Relaxed point defects in C11F7 (P21/c)

Each is one defect in a periodic cell, named by the atoms that it adds and removes. Nearby atoms may have rearranged, and its site needn't be the most stable one. Unless it was free, the lattice is the bulk crystal's, which may come from another functional.

B in place of one C atom (BC87F56, charge -1), loosely relaxed in r2SCAN+rVV10:
144
Lattice="0 8.6703 0 -0.3215 0 11.307 15.3264 0 -0.0162" pbc="T T T"
C 10.253 0.979 0.081
C 10.271 5.33 0.065
C 1.306 8.167 0.227
C 11.568 0.492 0.262
C 1.311 3.849 0.262
C 11.593 4.853 0.251
C 2.617 7.712 0.409
C 2.617 3.371 0.451
F 7.988 1.057 0.7
F 8 5.385 0.681
C 14.214 8.141 0.748
C 9.211 0.536 0.845
F 5.3 2.388 0.848
C 14.224 3.843 0.755
C 9.229 4.874 0.82
F 5.311 6.696 0.848
C 0.2 7.686 0.947
C 0.201 3.38 0.967
C 11.812 3.841 1.266
C 11.797 8.155 1.276
F 2.829 2.427 1.397
F 2.849 6.778 1.378
C 13.106 3.376 1.462
C 13.095 7.685 1.464
C 9.444 3.877 1.789
C 9.427 8.208 1.81
F 0.397 2.416 1.895
F 0.405 6.755 1.914
C 10.694 3.375 2.004
C 10.677 7.699 2.018
F 13.293 2.414 2.396
F 13.28 6.742 2.418
F 8.397 3.427 2.488
F 8.382 7.76 2.512
F 4.34 0.262 2.7
F 4.339 4.595 2.689
F 10.825 2.414 2.943
F 10.798 6.739 2.958
F 1.873 0.259 3.234
F 6.765 1.275 3.177
F 1.872 4.589 3.226
F 6.764 5.603 3.171
C 4.466 1.224 3.632
C 4.464 5.558 3.621
F 14.771 0.251 3.733
F 14.769 4.575 3.73
C 5.711 1.73 3.859
C 5.71 6.061 3.852
C 2.057 1.213 4.168
C 2.056 5.544 4.159
F 12.342 0.244 4.25
F 12.341 4.567 4.25
C 3.345 1.688 4.371
C 3.344 6.021 4.36
C 14.967 1.201 4.668
C 14.965 5.528 4.663
F 9.865 0.203 4.797
C 5.918 2.732 4.828
F 9.864 4.528 4.793
C 5.919 7.059 4.824
C 0.941 1.672 4.887
C 0.939 6 4.879
F 7.144 3.246 4.976
F 7.146 7.57 4.979
C 12.547 1.196 5.185
C 12.546 5.523 5.181
C 13.857 1.662 5.382
C 3.556 2.698 5.391
C 13.855 5.99 5.376
C 3.555 7.029 5.383
C 4.876 3.185 5.581
C 4.876 7.512 5.576
C 10.125 1.158 5.71
C 10.124 5.484 5.707
C 11.446 1.645 5.899
C 1.148 2.691 5.901
C 11.444 5.973 5.895
C 1.146 7.016 5.895
C 2.456 3.158 6.104
C 2.455 7.483 6.097
F 7.855 1.092 6.305
F 7.856 5.414 6.312
C 14.066 2.679 6.398
C 14.062 7.008 6.391
C 9.08 1.607 6.461
F 5.139 4.143 6.491
C 9.081 5.93 6.462
F 5.139 8.464 6.491
C 0.039 3.156 6.614
C 0.036 7.48 6.608
C 11.661 2.653 6.922
C 11.658 6.984 6.913
F 2.663 4.118 7.027
F 2.662 8.435 7.029
C 12.949 3.13 7.12
C 12.946 7.463 7.111
C 9.289 2.606 7.433
C 9.29 6.928 7.435
F 0.229 4.117 7.538
F 0.231 8.434 7.54
C 10.536 3.108 7.659
C 10.534 7.438 7.654
F 13.128 8.418 8.047
F 8.236 3.062 8.116
F 13.131 4.081 8.06
F 8.237 7.37 8.126
F 4.324 1.889 8.344
F 4.18 6.248 8.34
F 10.662 4.069 8.595
F 10.659 8.4 8.589
F 1.725 2.037 8.789
F 6.601 5.215 8.796
F 6.749 0.843 8.854
F 1.705 6.265 8.884
C 4.421 0.927 9.292
C 4.305 5.294 9.285
F 14.554 1.918 9.409
F 14.595 6.271 9.385
C 5.673 0.406 9.526
C 5.549 4.773 9.496
B 1.909 1.072 9.717
C 1.895 5.338 9.846
F 12.132 1.9 9.921
F 12.159 6.263 9.907
C 3.295 0.506 9.992
C 3.185 4.846 10.031
C 14.775 0.956 10.336
C 14.8 5.344 10.345
C 0.732 0.52 10.531
F 9.67 1.93 10.469
C 5.751 3.777 10.468
F 9.681 6.281 10.455
C 5.808 8.084 10.492
F 6.975 3.255 10.617
C 0.777 4.875 10.563
F 7.014 7.535 10.691
C 12.353 0.945 10.85
C 12.376 5.319 10.85
C 13.647 0.484 11.047
C 3.397 3.831 11.045
C 3.432 8.165 11.008
C 13.688 4.865 11.052
C 4.712 3.336 11.234
C 4.729 7.65 11.23

B in place of one C atom (BC87F56, charge +1), loosely relaxed in r2SCAN+rVV10:
144
Lattice="0 8.6703 0 -0.3215 0 11.307 15.3264 0 -0.0162" pbc="T T T"
C 10.252 0.98 0.084
C 10.277 5.339 0.062
C 11.598 4.858 0.248
C 1.288 8.172 0.208
C 11.563 0.491 0.265
C 1.31 3.851 0.253
C 2.606 7.718 0.402
C 2.616 3.375 0.454
F 7.995 1.05 0.708
C 14.223 3.847 0.746
F 8.013 5.387 0.685
C 14.196 8.143 0.734
C 9.238 4.884 0.826
C 9.213 0.532 0.858
F 5.29 2.391 0.85
F 5.284 6.692 0.855
C 0.191 7.684 0.938
C 0.201 3.383 0.966
C 11.816 3.849 1.267
C 11.784 8.156 1.277
F 2.818 2.434 1.39
F 2.82 6.792 1.354
C 13.11 3.382 1.465
C 13.09 7.683 1.462
C 9.45 3.885 1.798
C 9.419 8.205 1.824
F 0.395 2.428 1.888
F 0.392 6.753 1.882
C 10.701 3.384 2.013
C 10.676 7.697 2.029
F 13.3 2.426 2.391
F 13.278 6.742 2.401
F 8.404 3.439 2.491
F 8.381 7.759 2.526
F 4.341 0.268 2.691
F 4.339 4.601 2.685
F 10.839 2.425 2.944
F 10.806 6.743 2.964
F 1.873 0.262 3.226
F 6.766 1.281 3.171
F 1.871 4.597 3.22
F 6.764 5.609 3.171
C 4.469 1.223 3.632
C 4.468 5.556 3.625
F 14.771 0.259 3.722
F 14.769 4.587 3.723
C 5.715 1.73 3.859
C 5.714 6.06 3.857
F 12.342 0.252 4.242
C 2.059 1.21 4.166
F 12.341 4.578 4.245
C 2.059 5.545 4.16
C 3.349 1.684 4.372
C 3.348 6.019 4.365
C 14.968 1.202 4.663
C 14.967 5.532 4.662
F 9.866 0.209 4.792
C 5.924 2.73 4.831
F 9.865 4.536 4.792
C 5.926 7.058 4.831
C 0.944 1.67 4.885
C 0.942 6.001 4.88
F 7.147 3.244 4.978
F 7.149 7.569 4.984
C 12.548 1.198 5.18
C 12.546 5.527 5.18
C 13.858 1.663 5.378
C 3.561 2.693 5.393
C 13.856 5.993 5.376
C 3.56 7.025 5.389
C 4.881 3.18 5.587
C 4.881 7.509 5.585
C 10.125 1.16 5.708
C 10.125 5.486 5.708
C 11.446 1.646 5.897
C 1.151 2.687 5.9
C 11.444 5.976 5.896
C 1.15 7.015 5.898
C 2.46 3.152 6.105
C 2.459 7.48 6.103
F 7.856 1.09 6.313
F 7.858 5.413 6.321
C 14.068 2.677 6.396
C 14.065 7.009 6.392
C 9.078 1.605 6.464
F 5.141 4.132 6.501
C 9.08 5.929 6.467
F 5.141 8.457 6.503
C 0.042 3.153 6.613
C 0.04 7.48 6.611
C 11.661 2.652 6.92
C 11.659 6.986 6.916
F 2.665 4.107 7.031
F 2.664 8.427 7.039
C 12.952 3.129 7.119
C 12.949 7.465 7.114
C 9.291 2.602 7.438
C 9.292 6.927 7.44
F 0.233 4.11 7.538
F 0.235 8.428 7.546
C 10.539 3.106 7.662
C 10.538 7.439 7.659
F 8.241 3.05 8.127
F 13.137 4.074 8.061
F 8.242 7.364 8.136
F 13.134 8.414 8.052
F 4.178 6.247 8.342
F 4.328 1.881 8.351
F 10.668 4.06 8.603
F 10.665 8.395 8.598
F 1.727 2.047 8.793
F 6.596 5.213 8.809
F 6.736 0.829 8.879
F 1.705 6.258 8.876
C 4.413 0.924 9.295
C 4.302 5.298 9.284
F 14.545 1.919 9.404
F 14.595 6.258 9.37
C 5.669 0.395 9.545
C 5.549 4.779 9.506
B 1.899 1.073 9.701
C 1.891 5.329 9.828
F 12.124 1.903 9.922
F 12.163 6.26 9.899
C 3.291 0.501 9.99
C 3.184 4.846 10.028
C 14.767 0.956 10.318
C 14.797 5.331 10.32
C 0.721 0.52 10.513
F 9.666 1.927 10.478
C 5.756 3.78 10.478
C 0.774 4.867 10.546
F 9.687 6.286 10.454
C 5.813 8.072 10.506
F 6.974 3.259 10.626
F 7.011 7.522 10.709
C 12.347 0.948 10.84
C 12.376 5.318 10.835
C 13.637 0.483 11.035
C 3.398 3.834 11.044
C 13.688 4.86 11.036
C 3.434 8.164 11.002
C 4.712 3.338 11.242
C 4.723 7.64 11.241

B in place of one C atom (BC87F56, atomic moments summing to 0.6 μB), loosely relaxed in r2SCAN+rVV10:
144
Lattice="0 8.6703 0 -0.3215 0 11.307 15.3264 0 -0.0162" pbc="T T T"
C 10.245 0.98 0.081
C 10.27 5.324 0.068
C 1.288 8.179 0.223
C 11.556 0.489 0.269
C 1.309 3.848 0.255
C 11.592 4.846 0.254
C 2.606 7.73 0.407
C 2.615 3.377 0.452
F 7.987 1.047 0.706
F 8.005 5.373 0.692
C 14.197 8.147 0.746
F 5.296 2.391 0.843
C 14.221 3.839 0.751
C 9.233 4.867 0.83
F 5.288 6.692 0.842
C 9.209 0.529 0.853
C 0.2 3.38 0.967
C 0.192 7.693 0.953
C 11.811 3.836 1.271
C 11.79 8.155 1.279
F 2.825 2.431 1.389
F 2.827 6.792 1.358
C 13.108 3.374 1.466
C 13.094 7.683 1.472
C 9.444 3.867 1.799
C 9.42 8.202 1.818
F 0.397 2.42 1.891
F 0.394 6.751 1.897
C 10.696 3.37 2.013
C 10.677 7.698 2.024
F 13.297 2.416 2.395
F 13.281 6.734 2.411
F 8.399 3.414 2.494
F 8.383 7.749 2.521
F 4.336 0.263 2.694
F 4.337 4.601 2.684
F 10.833 2.408 2.946
F 10.806 6.738 2.959
F 1.867 0.264 3.227
F 6.764 1.268 3.176
F 1.869 4.598 3.219
F 6.765 5.6 3.174
C 4.464 1.223 3.629
C 4.466 5.559 3.621
F 14.767 0.256 3.727
F 14.768 4.582 3.726
C 5.71 1.725 3.858
C 5.712 6.058 3.854
F 12.34 0.245 4.248
C 2.054 1.216 4.163
F 12.341 4.569 4.248
C 2.055 5.55 4.155
C 3.343 1.687 4.367
C 3.344 6.023 4.359
C 14.963 1.205 4.664
C 14.963 5.534 4.659
F 9.864 0.201 4.798
C 5.918 2.727 4.829
F 9.866 4.526 4.794
C 5.923 7.056 4.83
C 0.938 1.674 4.883
C 0.938 6.004 4.876
F 7.144 3.238 4.977
F 7.15 7.562 4.985
C 12.544 1.197 5.184
C 12.545 5.524 5.18
C 13.854 1.664 5.381
C 3.555 2.697 5.389
C 13.854 5.993 5.375
C 3.555 7.029 5.384
C 4.876 3.182 5.581
C 4.878 7.508 5.579
C 10.123 1.156 5.712
C 10.125 5.48 5.708
C 11.444 1.643 5.901
C 1.145 2.692 5.898
C 11.444 5.972 5.896
C 1.144 7.019 5.894
C 2.455 3.157 6.1
C 2.455 7.483 6.096
F 7.855 1.087 6.316
F 7.86 5.405 6.321
C 14.063 2.679 6.398
C 14.061 7.009 6.392
C 9.079 1.602 6.466
F 5.137 4.139 6.491
C 9.082 5.923 6.466
F 5.139 8.459 6.495
C 0.036 3.155 6.612
C 0.035 7.481 6.608
C 11.658 2.65 6.925
C 11.658 6.982 6.917
F 2.66 4.118 7.023
F 2.66 8.435 7.03
C 12.946 3.128 7.124
C 12.944 7.462 7.115
C 9.289 2.601 7.441
C 9.292 6.921 7.441
F 0.227 4.116 7.535
F 0.23 8.434 7.541
C 10.534 3.105 7.667
C 10.535 7.435 7.662
F 8.236 3.053 8.126
F 13.13 4.077 8.064
F 8.24 7.359 8.135
F 13.129 8.415 8.053
F 4.328 1.887 8.342
F 4.173 6.248 8.338
F 10.662 4.062 8.606
F 10.661 8.394 8.599
F 1.725 2.047 8.798
F 6.595 5.214 8.795
F 6.743 0.836 8.871
F 1.699 6.258 8.882
C 4.416 0.928 9.287
C 4.3 5.292 9.277
F 14.538 1.926 9.408
F 14.589 6.261 9.383
C 5.67 0.4 9.535
C 5.547 4.776 9.493
B 1.898 1.075 9.711
C 1.889 5.321 9.83
F 12.117 1.897 9.928
F 12.155 6.257 9.91
C 3.293 0.507 9.986
C 3.182 4.842 10.024
C 14.764 0.963 10.326
C 14.792 5.324 10.328
C 0.718 0.525 10.527
F 9.656 1.93 10.475
C 5.752 3.778 10.466
C 0.771 4.863 10.549
F 9.68 6.277 10.463
C 5.81 8.077 10.496
F 6.974 3.257 10.611
F 7.008 7.523 10.701
C 12.37 5.307 10.843
C 12.343 0.942 10.85
C 13.638 0.486 11.047
C 3.396 3.832 11.04
C 13.683 4.853 11.043
C 3.433 8.173 11
C 4.711 3.339 11.232
C 4.72 7.648 11.231
